Relaxed structures from a DFT study of Ir on Pt's site beside a vacancy of Se in free-standing monolayer 1T-PtSe2

They can include metastable forms and reference structures, such as a clean host or a free molecule. Learned potentials proposed many of the starting structures, and made any amorphous part.

A slab (IrPt24Se49, charge +2, net moment 1 μB), relaxed in r2SCAN+rVV10:
74
Lattice="18.4222 0 0 -9.2111 15.9541 0 0 0 19" pbc="T T F"
Se 16.524 1.089 8.116
Se 9.228 13.807 8.131
Se 1.812 1.071 8.238
Se 5.525 1.06 8.207
Se 9.204 1.051 8.23
Se 12.878 1.062 8.199
Se 7.355 4.246 8.204
Se 11.044 4.244 8.195
Se -0.007 4.269 8.177
Se 3.677 4.26 8.227
Se 14.731 4.259 8.214
Se 9.205 7.432 8.178
Se 12.904 7.432 8.188
Se -1.837 7.454 8.198
Se 1.837 7.461 8.202
Se 5.515 7.458 8.206
Se -3.675 10.639 8.206
Se 0.005 10.648 8.229
Se 7.367 10.648 8.19
Se 11.065 10.605 8.162
Se 3.685 10.658 8.222
Se -5.52 13.827 8.178
Se -1.837 13.83 8.232
Se 1.848 13.832 8.24
Se 5.528 13.846 8.191
Ir 9.139 15.904 9.254
Pt 16.572 3.198 9.438
Pt 14.73 0.016 9.512
Pt 1.829 3.214 9.458
Pt 5.508 3.198 9.527
Pt 9.202 3.187 9.536
Pt 12.896 3.205 9.514
Pt -0.002 6.391 9.52
Pt 3.685 6.378 9.523
Pt 7.362 6.382 9.517
Pt 11.051 6.377 9.51
Pt 14.736 6.373 9.518
Pt -5.52 9.564 9.517
Pt -1.841 9.576 9.538
Pt 1.847 9.581 9.545
Pt 5.533 9.59 9.535
Pt 9.213 9.563 9.498
Pt 11.038 12.738 9.464
Pt -3.694 12.764 9.531
Pt 7.39 12.775 9.501
Pt -5.547 15.949 9.505
Pt 7.358 0.001 9.553
Pt 11.055 0.007 9.553
Pt 0.003 12.769 9.559
Pt 3.7 12.778 9.556
Se -7.481 14.909 10.731
Se 3.613 2.131 10.828
Se 14.789 2.143 10.816
Se -1.82 5.27 10.824
Se 1.816 5.284 10.835
Se 9.206 5.328 10.842
Se -3.686 8.49 10.844
Se 3.695 8.497 10.85
Se 7.381 8.508 10.843
Se 11.046 8.503 10.829
Se -5.553 11.696 10.826
Se 9.218 11.687 10.824
Se 7.422 14.959 10.791
Se 7.342 2.144 10.856
Se 11.065 2.151 10.852
Se 5.527 5.325 10.867
Se 12.887 5.325 10.857
Se 0.001 8.503 10.865
Se -1.856 11.7 10.868
Se 1.856 11.702 10.878
Se 5.56 11.718 10.855
Se -3.716 14.893 10.858
Se -0.003 14.901 10.884
Se 3.699 14.906 10.881

A slab (IrPt24Se49, charge +2, net moment 3 μB), relaxed in r2SCAN+rVV10:
74
Lattice="18.4222 0 0 -9.2111 15.9541 0 0 0 19" pbc="T T F"
Se 9.208 13.729 8.079
Se 1.81 1.042 8.246
Se 16.606 1.043 8.246
Se -0.003 4.256 8.206
Se 3.677 4.254 8.248
Se 14.739 4.255 8.249
Se 9.208 7.432 8.237
Se -1.84 7.456 8.243
Se 1.834 7.456 8.242
Se 7.356 10.626 8.217
Se 11.06 10.625 8.217
Se -5.52 13.839 8.222
Se 5.515 13.839 8.223
Se 5.514 1.059 8.257
Se 9.209 1.057 8.274
Se 12.904 1.06 8.258
Se 7.359 4.244 8.26
Se 11.058 4.244 8.26
Se 5.511 7.45 8.257
Se 12.906 7.45 8.258
Se -3.681 10.648 8.26
Se -0.003 10.644 8.273
Se 3.676 10.648 8.259
Se -1.847 13.829 8.281
Se 1.842 13.829 8.281
Ir 9.208 15.754 9.289
Pt -1.807 3.189 9.51
Pt 1.801 3.189 9.509
Pt 9.208 9.569 9.54
Pt 7.384 12.768 9.508
Pt 11.033 12.768 9.508
Pt 3.663 0.002 9.566
Pt 7.359 0.007 9.595
Pt 11.058 0.007 9.595
Pt 14.754 0.003 9.567
Pt 5.497 3.196 9.575
Pt 9.208 3.188 9.591
Pt 12.92 3.196 9.575
Pt -0.003 6.38 9.556
Pt 3.672 6.366 9.566
Pt 7.361 6.379 9.572
Pt 11.056 6.379 9.573
Pt 14.745 6.366 9.566
Pt -5.532 9.583 9.576
Pt -1.846 9.575 9.587
Pt 1.84 9.575 9.587
Pt 5.527 9.583 9.575
Pt -3.697 12.774 9.592
Pt -0.003 12.769 9.601
Pt 3.692 12.774 9.592
Se 3.607 2.133 10.884
Se 7.344 2.144 10.905
Se 11.073 2.144 10.905
Se 14.81 2.134 10.885
Se -1.813 5.266 10.872
Se 1.808 5.266 10.871
Se 5.517 5.319 10.907
Se 9.208 5.327 10.899
Se 12.899 5.319 10.908
Se -3.694 8.494 10.894
Se -0.003 8.495 10.906
Se 3.689 8.493 10.894
Se 7.38 8.513 10.888
Se 11.037 8.514 10.888
Se -5.565 11.722 10.884
Se -1.858 11.702 10.918
Se 1.852 11.701 10.918
Se 5.56 11.721 10.884
Se 9.209 11.705 10.862
Se -7.434 14.924 10.852
Se -3.708 14.905 10.915
Se -0.003 14.905 10.921
Se 3.703 14.905 10.916
Se 7.428 14.924 10.853

A slab (IrPt24Se49, net moment 1 μB), relaxed in r2SCAN+rVV10:
74
Lattice="18.4222 0 0 -9.2111 15.9541 0 0 0 19" pbc="T T F"
Se 0.001 4.244 8.146
Se 1.839 1.064 8.151
Se 5.534 1.07 8.173
Se 9.211 1.074 8.191
Se 12.888 1.07 8.171
Se 16.584 1.064 8.15
Se 3.684 4.252 8.182
Se 7.371 4.257 8.202
Se 11.051 4.257 8.201
Se 14.738 4.253 8.18
Se -1.844 7.441 8.161
Se 1.845 7.441 8.162
Se 5.529 7.441 8.194
Se 9.211 7.449 8.211
Se 12.893 7.441 8.193
Se -3.691 10.637 8.181
Se 0 10.638 8.175
Se 3.691 10.637 8.181
Se 7.373 10.643 8.202
Se 11.049 10.643 8.202
Se -5.533 13.834 8.179
Se -1.844 13.834 8.184
Se 1.843 13.834 8.183
Se 5.533 13.834 8.178
Se 9.212 13.896 8.235
Ir 0.001 0.045 9.409
Pt -1.812 3.178 9.431
Pt 1.811 3.177 9.434
Pt 3.679 0.01 9.486
Pt 7.367 0.004 9.509
Pt 11.055 0.004 9.508
Pt 14.743 0.01 9.484
Pt 5.503 3.193 9.505
Pt 9.211 3.19 9.529
Pt 12.919 3.193 9.503
Pt -3.673 6.361 9.496
Pt 0 6.374 9.475
Pt 3.673 6.361 9.498
Pt 7.365 6.382 9.529
Pt 11.057 6.382 9.528
Pt -5.524 9.575 9.518
Pt -1.842 9.569 9.494
Pt 1.842 9.569 9.494
Pt 5.524 9.575 9.518
Pt 9.211 9.584 9.532
Pt -7.381 12.788 9.51
Pt -3.69 12.768 9.503
Pt 0 12.765 9.503
Pt 3.69 12.768 9.502
Pt 7.382 12.788 9.51
Se 3.617 2.129 10.803
Se 7.349 2.132 10.831
Se 11.075 2.132 10.83
Se 14.805 2.129 10.801
Se -1.807 5.278 10.806
Se 1.807 5.278 10.808
Se 5.512 5.315 10.845
Se 12.911 5.315 10.843
Se -3.674 8.49 10.818
Se 0 8.499 10.812
Se 3.674 8.49 10.818
Se 7.365 8.513 10.85
Se 11.058 8.513 10.849
Se -5.529 11.707 10.828
Se -1.844 11.695 10.822
Se 1.844 11.695 10.821
Se 5.529 11.708 10.828
Se 9.211 11.722 10.847
Se -3.687 14.893 10.829
Se 0 14.891 10.833
Se 3.687 14.893 10.828
Se -7.407 14.96 10.792
Se 7.407 14.961 10.791
Se 9.211 5.322 10.854

A slab (IrPt24Se49, charge +1), relaxed in r2SCAN+rVV10:
74
Lattice="18.4222 0 0 -9.2111 15.9541 0 0 0 19" pbc="T T F"
Se 1.87 1.075 8.153
Se 5.545 1.064 8.171
Se 9.211 1.062 8.197
Se 12.877 1.065 8.172
Se 16.552 1.075 8.157
Se 0 4.253 8.152
Se 3.69 4.254 8.189
Se 7.372 4.255 8.177
Se 11.05 4.255 8.178
Se 14.732 4.255 8.191
Se -1.841 7.445 8.164
Se 1.839 7.444 8.163
Se 5.523 7.441 8.169
Se 9.211 7.447 8.169
Se 12.898 7.441 8.169
Se -3.682 10.642 8.177
Se 0 10.642 8.185
Se 3.682 10.642 8.176
Se 7.365 10.641 8.167
Se 11.057 10.641 8.167
Se -5.52 13.839 8.166
Se -1.839 13.833 8.194
Se 1.838 13.833 8.195
Se 5.52 13.839 8.166
Se 9.212 13.877 8.19
Ir 0.001 0.049 9.313
Pt 1.847 3.195 9.412
Pt 16.575 3.195 9.413
Pt 3.694 0.005 9.487
Pt 7.369 0.002 9.518
Pt 11.053 0.002 9.519
Pt 14.727 0.006 9.488
Pt 5.521 3.199 9.492
Pt 9.211 3.191 9.513
Pt 12.9 3.2 9.494
Pt 0 6.381 9.484
Pt 3.683 6.368 9.488
Pt 7.368 6.385 9.496
Pt 11.054 6.386 9.497
Pt 14.738 6.369 9.49
Pt -5.524 9.575 9.497
Pt -1.843 9.571 9.499
Pt 1.842 9.571 9.498
Pt 5.523 9.575 9.496
Pt 9.211 9.582 9.491
Pt -3.689 12.767 9.504
Pt 0 12.764 9.517
Pt 3.689 12.767 9.503
Pt 7.379 12.777 9.475
Pt 11.043 12.778 9.475
Se -7.435 14.955 10.745
Se 7.436 14.955 10.745
Se 3.634 2.139 10.791
Se 7.352 2.142 10.825
Se 11.069 2.142 10.826
Se 14.788 2.139 10.793
Se -1.818 5.279 10.804
Se 1.817 5.279 10.803
Se 5.528 5.325 10.833
Se 9.211 5.331 10.826
Se 12.893 5.325 10.834
Se -3.684 8.491 10.811
Se 0 8.499 10.82
Se 3.684 8.49 10.809
Se 7.371 8.513 10.816
Se 11.05 8.514 10.816
Se -5.541 11.705 10.81
Se -1.849 11.693 10.831
Se 1.849 11.692 10.83
Se 5.541 11.705 10.81
Se 9.211 11.712 10.809
Se -3.69 14.889 10.837
Se 0 14.891 10.848
Se 3.689 14.888 10.837

A slab (IrPt24Se49, charge +1, net moment 2 μB), relaxed in r2SCAN+rVV10:
74
Lattice="18.4222 0 0 -9.2111 15.9541 0 0 0 19" pbc="T T F"
Se 16.544 1.089 8.109
Se 5.519 1.063 8.229
Se 12.894 1.064 8.219
Se 7.358 4.246 8.246
Se 11.046 4.245 8.236
Se -0.003 4.263 8.18
Se 3.681 4.258 8.229
Se 14.733 4.259 8.211
Se 9.204 7.436 8.234
Se 12.897 7.436 8.225
Se -1.842 7.451 8.209
Se 1.842 7.457 8.216
Se 5.521 7.452 8.243
Se -3.684 10.637 8.225
Se 0.004 10.645 8.236
Se 7.369 10.648 8.237
Se 11.057 10.615 8.213
Se 3.691 10.651 8.241
Se -5.531 13.828 8.205
Se -1.839 13.831 8.241
Se 1.852 13.831 8.248
Se 5.538 13.838 8.217
Se 9.217 13.825 8.184
Se 1.796 1.069 8.25
Se 9.208 1.058 8.25
Ir 9.128 15.932 9.322
Pt 3.654 0.001 9.524
Pt 14.748 0.015 9.526
Pt -1.815 3.179 9.457
Pt 1.797 3.2 9.488
Pt 12.917 3.197 9.539
Pt -3.675 6.364 9.535
Pt -0.003 6.384 9.524
Pt 3.673 6.368 9.546
Pt -1.842 9.573 9.548
Pt -3.694 12.766 9.546
Pt 7.389 12.784 9.546
Pt 11.034 12.76 9.509
Pt 7.358 0.001 9.566
Pt 11.064 0.006 9.565
Pt 5.493 3.191 9.555
Pt 9.205 3.185 9.572
Pt 7.36 6.378 9.564
Pt 11.054 6.375 9.556
Pt -5.522 9.567 9.551
Pt 1.845 9.577 9.556
Pt 5.53 9.583 9.568
Pt 9.212 9.569 9.55
Pt 0.003 12.768 9.565
Pt 3.7 12.776 9.57
Se 14.809 2.135 10.839
Se -1.811 5.264 10.838
Se -7.471 14.931 10.782
Se 7.412 14.961 10.848
Se 3.6 2.127 10.857
Se 7.34 2.135 10.883
Se 11.076 2.141 10.877
Se 1.804 5.283 10.854
Se 5.511 5.315 10.891
Se 9.208 5.32 10.886
Se 12.905 5.315 10.877
Se -3.678 8.488 10.863
Se 0 8.502 10.869
Se 3.684 8.494 10.873
Se 7.374 8.508 10.886
Se 11.052 8.505 10.873
Se -5.546 11.704 10.855
Se -1.852 11.701 10.876
Se 1.852 11.703 10.886
Se 5.549 11.715 10.884
Se 9.219 11.702 10.869
Se -3.716 14.895 10.869
Se 0.001 14.9 10.89
Se 3.707 14.906 10.888

A slab (IrPt24Se49, charge +1), relaxed in HSE06:
74
Lattice="18.4601 0 0 -9.23 15.9869 0 0 0 19" pbc="T T F"
Se 1.859 1.068 8.195
Se 5.558 1.07 8.193
Se 9.23 1.066 8.21
Se 12.902 1.07 8.193
Se 16.602 1.067 8.195
Se 0.001 4.258 8.177
Se 3.694 4.259 8.222
Se 7.386 4.264 8.196
Se 11.074 4.264 8.196
Se 14.766 4.259 8.222
Se -1.846 7.46 8.185
Se 1.846 7.46 8.185
Se 5.536 7.455 8.187
Se 9.23 7.463 8.184
Se 12.924 7.455 8.187
Se -3.689 10.663 8.197
Se 0 10.662 8.206
Se 3.689 10.663 8.197
Se 7.381 10.662 8.189
Se 11.079 10.662 8.189
Se -5.534 13.865 8.197
Se -1.843 13.862 8.216
Se 1.843 13.862 8.215
Se 5.534 13.865 8.196
Se 9.23 13.905 8.238
Ir 0.001 0.008 9.404
Pt 1.865 3.204 9.424
Pt 16.596 3.204 9.423
Pt 3.701 0.004 9.492
Pt 7.387 0.002 9.516
Pt 11.073 0.002 9.516
Pt 14.759 0.004 9.492
Pt 5.542 3.208 9.495
Pt 9.23 3.199 9.508
Pt 12.918 3.208 9.495
Pt 0 6.393 9.482
Pt 3.698 6.389 9.489
Pt 7.386 6.4 9.493
Pt 11.074 6.4 9.493
Pt 14.763 6.389 9.49
Pt -5.535 9.594 9.494
Pt -1.846 9.591 9.498
Pt 1.847 9.591 9.498
Pt 5.535 9.594 9.494
Pt 9.23 9.599 9.49
Pt -3.694 12.792 9.505
Pt 0 12.789 9.515
Pt 3.694 12.792 9.504
Pt 7.391 12.795 9.486
Pt 11.07 12.795 9.487
Se -7.422 14.964 10.749
Se 7.422 14.965 10.748
Se 3.647 2.144 10.77
Se 7.373 2.147 10.801
Se 11.087 2.147 10.801
Se 14.814 2.144 10.769
Se -1.827 5.294 10.777
Se 1.827 5.294 10.777
Se 5.547 5.341 10.814
Se 9.23 5.343 10.801
Se 12.914 5.341 10.814
Se -3.693 8.51 10.788
Se 0 8.516 10.798
Se 3.693 8.51 10.788
Se 7.387 8.53 10.793
Se 11.073 8.53 10.793
Se -5.546 11.721 10.792
Se -1.851 11.715 10.808
Se 1.851 11.715 10.807
Se 5.546 11.722 10.791
Se 9.23 11.728 10.796
Se -3.691 14.92 10.815
Se 0 14.921 10.823
Se 3.692 14.92 10.815

A slab (IrPt24Se49, charge +1, net moment 2 μB), relaxed in HSE06:
74
Lattice="18.4601 0 0 -9.23 15.9869 0 0 0 19" pbc="T T F"
Se 16.57 1.073 8.132
Se 5.529 1.068 8.25
Se 12.914 1.065 8.24
Se -0.004 4.272 8.193
Se 3.693 4.274 8.241
Se 11.067 4.253 8.248
Se 14.766 4.261 8.231
Se 12.925 7.446 8.233
Se -1.846 7.467 8.223
Se 1.848 7.477 8.231
Se 9.222 7.45 8.238
Se 11.086 10.624 8.212
Se -3.687 10.657 8.239
Se 7.387 10.679 8.244
Se 9.255 13.83 8.171
Se -5.532 13.854 8.218
Se 5.544 13.871 8.236
Se 1.793 1.064 8.28
Se 9.223 1.063 8.266
Se 7.371 4.258 8.26
Se 5.534 7.476 8.255
Se 0.005 10.668 8.256
Se 3.697 10.678 8.256
Se -1.842 13.861 8.261
Se 1.852 13.862 8.27
Ir 9.157 15.915 9.313
Pt 3.662 -0.001 9.52
Pt 14.77 0.017 9.529
Pt -1.825 3.19 9.451
Pt 1.803 3.214 9.484
Pt 12.935 3.204 9.535
Pt -0.001 6.398 9.515
Pt 3.686 6.392 9.538
Pt 11.074 6.389 9.542
Pt 14.774 6.379 9.526
Pt -5.531 9.581 9.536
Pt -1.844 9.592 9.543
Pt 9.232 9.588 9.531
Pt -3.698 12.79 9.542
Pt 7.407 12.815 9.531
Pt 11.069 12.769 9.488
Pt 7.372 0.003 9.563
Pt 11.077 0.008 9.564
Pt 5.507 3.202 9.552
Pt 9.221 3.195 9.564
Pt 7.376 6.396 9.553
Pt 1.851 9.6 9.551
Pt 5.545 9.612 9.556
Pt 0.002 12.795 9.565
Pt 3.704 12.805 9.565
Se -7.481 14.934 10.745
Se 3.61 2.135 10.828
Se 14.834 2.146 10.812
Se -1.816 5.276 10.803
Se 1.814 5.298 10.818
Se 12.926 5.33 10.847
Se -3.687 8.503 10.833
Se 0.002 8.518 10.842
Se 3.698 8.521 10.843
Se 11.073 8.522 10.835
Se -5.555 11.719 10.823
Se 9.241 11.724 10.829
Se -3.724 14.925 10.842
Se 7.421 15.001 10.826
Se 7.355 2.143 10.857
Se 11.092 2.149 10.85
Se 5.525 5.334 10.861
Se 9.226 5.336 10.854
Se 7.392 8.532 10.851
Se -1.856 11.722 10.852
Se 1.857 11.728 10.863
Se 5.568 11.752 10.851
Se -0.005 14.931 10.868
Se 3.706 14.939 10.867

A slab (IrPt24Se49, net moment 1 μB), relaxed in HSE06:
74
Lattice="18.4601 0 0 -9.23 15.9869 0 0 0 19" pbc="T T F"
Se 1.841 1.065 8.181
Se 5.546 1.074 8.199
Se 9.23 1.076 8.214
Se 12.915 1.074 8.198
Se 16.62 1.065 8.18
Se 0 4.256 8.168
Se 3.694 4.262 8.204
Se 7.386 4.265 8.224
Se 11.075 4.265 8.224
Se 14.768 4.261 8.205
Se -1.85 7.459 8.184
Se 1.85 7.459 8.184
Se 5.542 7.455 8.212
Se 9.23 7.462 8.227
Se 12.919 7.455 8.212
Se -3.698 10.66 8.203
Se 0 10.662 8.198
Se 3.698 10.66 8.203
Se 7.388 10.661 8.221
Se 11.073 10.661 8.221
Se -5.546 13.861 8.206
Se -1.848 13.864 8.209
Se 1.848 13.864 8.209
Se 5.546 13.862 8.206
Se 9.23 13.915 8.262
Ir 0 0.022 9.427
Pt -1.822 3.192 9.436
Pt 1.821 3.191 9.437
Pt 3.686 0.008 9.491
Pt 7.382 0.005 9.512
Pt 11.078 0.005 9.512
Pt 14.775 0.009 9.49
Pt 5.518 3.201 9.508
Pt 9.23 3.197 9.53
Pt 12.942 3.201 9.508
Pt -3.684 6.38 9.497
Pt 0 6.389 9.475
Pt 3.684 6.38 9.497
Pt 7.381 6.395 9.527
Pt 11.079 6.395 9.527
Pt -5.535 9.593 9.515
Pt -1.846 9.59 9.495
Pt 1.846 9.59 9.495
Pt 5.535 9.593 9.515
Pt 9.23 9.6 9.528
Pt -7.394 12.806 9.513
Pt -3.697 12.794 9.505
Pt 0 12.792 9.505
Pt 3.697 12.794 9.504
Pt 7.394 12.806 9.513
Se 3.627 2.135 10.783
Se 7.365 2.138 10.812
Se 11.096 2.138 10.812
Se 14.834 2.135 10.783
Se -1.814 5.294 10.783
Se 1.815 5.294 10.783
Se 5.525 5.33 10.824
Se 9.23 5.334 10.832
Se 12.935 5.33 10.824
Se -3.682 8.509 10.797
Se 0 8.518 10.791
Se 3.682 8.51 10.797
Se 7.38 8.53 10.825
Se 11.08 8.529 10.825
Se -5.538 11.727 10.807
Se -1.847 11.719 10.801
Se 1.848 11.719 10.801
Se 5.538 11.727 10.808
Se 9.23 11.738 10.825
Se -3.694 14.923 10.81
Se 0 14.921 10.814
Se 3.695 14.923 10.81
Se -7.416 14.977 10.776
Se 7.416 14.977 10.776

A slab (IrPt24Se49, charge -1), relaxed in r2SCAN+rVV10:
74
Lattice="18.4222 0 0 -9.2111 15.9541 0 0 0 19" pbc="T T F"
Se 1.831 1.064 8.115
Se 16.592 1.063 8.112
Se 0.001 4.239 8.122
Se 5.532 1.077 8.172
Se 9.21 1.084 8.197
Se 12.889 1.077 8.169
Se 3.7 4.264 8.162
Se 7.378 4.261 8.23
Se 11.043 4.262 8.228
Se 14.722 4.263 8.16
Se -1.851 7.44 8.162
Se 1.851 7.44 8.163
Se 5.537 7.444 8.222
Se 12.884 7.445 8.22
Se -3.699 10.631 8.19
Se 0 10.634 8.172
Se 3.699 10.63 8.191
Se 7.376 10.633 8.231
Se 11.045 10.634 8.231
Se -5.541 13.826 8.177
Se -1.847 13.834 8.178
Se 1.845 13.834 8.177
Se 5.54 13.825 8.175
Se 9.211 13.889 8.236
Se 9.211 7.448 8.256
Ir 0 0.063 9.381
Pt -1.777 3.16 9.411
Pt 1.776 3.159 9.416
Pt 3.668 0.014 9.466
Pt 7.364 0.005 9.506
Pt 11.058 0.005 9.504
Pt 14.754 0.014 9.463
Pt 5.489 3.187 9.517
Pt 12.933 3.188 9.514
Pt -3.664 6.354 9.508
Pt 0 6.365 9.461
Pt 3.664 6.354 9.51
Pt -5.524 9.575 9.543
Pt -1.842 9.566 9.495
Pt 1.842 9.566 9.496
Pt 5.523 9.574 9.544
Pt -7.383 12.798 9.525
Pt -3.692 12.77 9.502
Pt 0 12.765 9.496
Pt 3.692 12.769 9.5
Pt 7.382 12.797 9.524
Pt 9.211 3.189 9.554
Pt 7.361 6.378 9.565
Pt 11.061 6.379 9.565
Pt 9.211 9.586 9.571
Se 3.592 2.122 10.792
Se 7.343 2.12 10.846
Se 11.08 2.12 10.844
Se 14.83 2.122 10.789
Se -1.795 5.26 10.793
Se 1.794 5.261 10.795
Se -3.664 8.49 10.834
Se -0.001 8.493 10.807
Se 3.663 8.491 10.835
Se -5.522 11.717 10.844
Se -1.841 11.698 10.818
Se 1.841 11.698 10.818
Se 5.521 11.718 10.844
Se -3.693 14.896 10.82
Se 0 14.888 10.826
Se 3.693 14.897 10.818
Se -7.411 14.983 10.785
Se 7.41 14.983 10.783
Se 5.494 5.304 10.857
Se 9.211 5.313 10.888
Se 12.928 5.303 10.855
Se 7.358 8.515 10.885
Se 11.064 8.515 10.885
Se 9.21 11.739 10.868

A slab (IrPt24Se49, charge -1, net moment 2 μB), relaxed in r2SCAN+rVV10:
74
Lattice="18.4222 0 0 -9.2111 15.9541 0 0 0 19" pbc="T T F"
Se 3.797 4.309 8.115
Se 14.625 4.308 8.114
Se 1.833 1.061 8.203
Se 5.535 1.068 8.188
Se 9.211 1.078 8.198
Se 12.887 1.068 8.188
Se 16.59 1.061 8.203
Se 0 4.205 8.207
Se 7.383 4.268 8.199
Se 11.039 4.268 8.199
Se -1.846 7.433 8.175
Se 1.847 7.433 8.176
Se 5.542 7.46 8.2
Se 9.211 7.464 8.218
Se 12.881 7.46 8.2
Se -3.695 10.634 8.197
Se 0 10.631 8.182
Se 3.696 10.634 8.198
Se 7.375 10.648 8.23
Se 11.047 10.648 8.23
Se -5.538 13.83 8.211
Se -1.845 13.829 8.192
Se 1.846 13.829 8.192
Se 5.538 13.829 8.211
Se 9.211 13.886 8.281
Ir 0.001 0.011 9.453
Pt 3.687 0.01 9.515
Pt 7.371 0.002 9.517
Pt 11.052 0.002 9.517
Pt 14.736 0.01 9.515
Pt 1.833 3.168 9.481
Pt 5.527 3.197 9.506
Pt 9.211 3.193 9.534
Pt 12.896 3.197 9.506
Pt 16.588 3.169 9.479
Pt 0 6.361 9.492
Pt 3.687 6.367 9.498
Pt 7.37 6.389 9.532
Pt 11.053 6.389 9.532
Pt 14.736 6.367 9.498
Pt -5.524 9.578 9.539
Pt -1.841 9.563 9.504
Pt 1.842 9.563 9.505
Pt 5.524 9.578 9.54
Pt -3.686 12.765 9.521
Pt 0 12.759 9.51
Pt 3.687 12.765 9.522
Pt 9.211 9.588 9.556
Pt -7.377 12.785 9.55
Pt 7.378 12.785 9.551
Se 3.654 2.143 10.81
Se 7.354 2.122 10.848
Se 11.069 2.122 10.848
Se 14.768 2.143 10.81
Se -1.833 5.277 10.8
Se 1.834 5.277 10.801
Se 5.522 5.317 10.841
Se 12.901 5.317 10.841
Se -3.67 8.492 10.837
Se 0 8.497 10.822
Se 3.67 8.492 10.837
Se -1.838 11.69 10.832
Se 1.838 11.691 10.833
Se -3.67 14.888 10.849
Se 0 14.884 10.84
Se 3.671 14.888 10.849
Se -7.391 14.957 10.833
Se 7.391 14.957 10.834
Se 9.211 5.321 10.857
Se 7.364 8.513 10.868
Se 11.059 8.513 10.868
Se -5.514 11.708 10.863
Se 5.515 11.708 10.863
Se 9.211 11.719 10.885

A slab (IrPt24Se49, charge -1, net moment 2 μB), relaxed in HSE06:
74
Lattice="18.4601 0 0 -9.23 15.9869 0 0 0 19" pbc="T T F"
Se 3.819 4.326 8.134
Se 14.641 4.326 8.133
Se 1.837 1.058 8.23
Se 5.548 1.072 8.213
Se 9.23 1.08 8.223
Se 12.912 1.072 8.213
Se 16.624 1.058 8.23
Se 0 4.214 8.234
Se 7.404 4.277 8.228
Se 11.056 4.277 8.228
Se -1.852 7.449 8.201
Se 1.853 7.449 8.201
Se 5.557 7.476 8.226
Se 9.23 7.478 8.245
Se 12.903 7.476 8.226
Se -3.704 10.654 8.221
Se 0 10.652 8.204
Se 3.704 10.654 8.221
Se -5.55 13.854 8.235
Se -1.849 13.857 8.215
Se 1.85 13.857 8.215
Se 5.55 13.854 8.235
Se 7.391 10.664 8.253
Se 11.069 10.664 8.253
Se 9.23 13.901 8.304
Pt 3.695 0.007 9.517
Pt 7.386 0.001 9.519
Pt 11.074 0 9.519
Pt 14.766 0.007 9.517
Pt 1.849 3.181 9.479
Pt 5.545 3.205 9.509
Pt 9.23 3.199 9.541
Pt 12.915 3.205 9.509
Pt 16.611 3.181 9.478
Pt 0 6.374 9.494
Pt 3.701 6.387 9.502
Pt 7.387 6.402 9.54
Pt 11.073 6.402 9.539
Pt 14.76 6.387 9.501
Pt -5.536 9.597 9.543
Pt -1.845 9.583 9.506
Pt 1.845 9.583 9.507
Pt 5.536 9.597 9.544
Pt -3.693 12.79 9.523
Pt 0 12.785 9.51
Pt 3.693 12.79 9.523
Ir 9.23 15.977 9.464
Pt 9.23 9.604 9.561
Pt -7.39 12.803 9.552
Pt 7.39 12.803 9.552
Se 3.67 2.147 10.787
Se 7.373 2.123 10.833
Se 11.088 2.123 10.832
Se 14.79 2.147 10.786
Se -1.843 5.292 10.776
Se 1.843 5.292 10.776
Se 5.535 5.329 10.825
Se 9.23 5.331 10.845
Se 12.925 5.329 10.824
Se -3.677 8.514 10.82
Se 0 8.517 10.802
Se 3.677 8.514 10.821
Se -5.525 11.731 10.843
Se -1.841 11.715 10.812
Se 1.841 11.715 10.812
Se 5.525 11.731 10.843
Se -3.676 14.917 10.828
Se 0 14.912 10.82
Se 3.677 14.917 10.828
Se -7.399 14.973 10.814
Se 7.399 14.973 10.814
Se 7.379 8.53 10.853
Se 11.082 8.53 10.853
Se 9.23 11.738 10.867

A slab (IrPt24Se49, charge -2, net moment 1 μB), relaxed in r2SCAN+rVV10:
74
Lattice="18.4222 0 0 -9.2111 15.9541 0 0 0 19" pbc="T T F"
Se 3.825 4.323 8.092
Se 14.598 4.321 8.094
Se 1.827 1.051 8.164
Se 5.536 1.071 8.19
Se 9.21 1.085 8.214
Se 12.885 1.071 8.19
Se 16.594 1.051 8.164
Se -0.001 4.197 8.165
Se 7.389 4.27 8.232
Se 11.032 4.27 8.232
Se -1.855 7.428 8.173
Se 1.854 7.428 8.173
Se 5.549 7.461 8.232
Se 12.872 7.46 8.232
Se -3.704 10.627 8.211
Se -0.001 10.625 8.18
Se 3.703 10.626 8.21
Se -5.543 13.819 8.212
Se -1.848 13.826 8.191
Se 1.846 13.826 8.19
Se 5.541 13.819 8.212
Se 9.211 7.461 8.269
Se 7.377 10.637 8.26
Se 11.044 10.637 8.261
Se 9.21 13.881 8.28
Ir -0.001 0.038 9.431
Pt -1.798 3.142 9.45
Pt 1.795 3.141 9.45
Pt 3.677 0.011 9.498
Pt 7.367 0 9.521
Pt 11.054 0 9.52
Pt 14.744 0.011 9.498
Pt 5.513 3.189 9.52
Pt 12.908 3.189 9.521
Pt 0 6.345 9.47
Pt 3.677 6.356 9.511
Pt 14.745 6.355 9.511
Pt -1.842 9.555 9.506
Pt 1.841 9.555 9.506
Pt -3.688 12.763 9.525
Pt 0 12.755 9.507
Pt 3.687 12.763 9.525
Pt 9.21 3.19 9.567
Pt 7.365 6.383 9.574
Pt 11.057 6.382 9.574
Pt -5.525 9.577 9.57
Pt 5.524 9.577 9.57
Pt 9.21 9.588 9.598
Pt -7.38 12.795 9.567
Pt 7.378 12.795 9.567
Se 3.621 2.136 10.794
Se 14.799 2.135 10.795
Se -1.816 5.247 10.78
Se 1.816 5.247 10.779
Se 0 8.483 10.814
Se -1.836 11.687 10.833
Se 1.835 11.687 10.833
Se -3.677 14.888 10.846
Se -0.001 14.877 10.84
Se 3.676 14.888 10.846
Se -7.398 14.982 10.829
Se 7.396 14.981 10.829
Se 7.342 2.106 10.872
Se 11.079 2.106 10.872
Se 5.502 5.303 10.857
Se 9.21 5.31 10.897
Se 12.919 5.302 10.858
Se -3.659 8.488 10.854
Se 3.658 8.488 10.854
Se 7.357 8.513 10.907
Se 11.064 8.513 10.907
Se -5.51 11.72 10.884
Se 5.509 11.72 10.883
Se 9.21 11.736 10.908
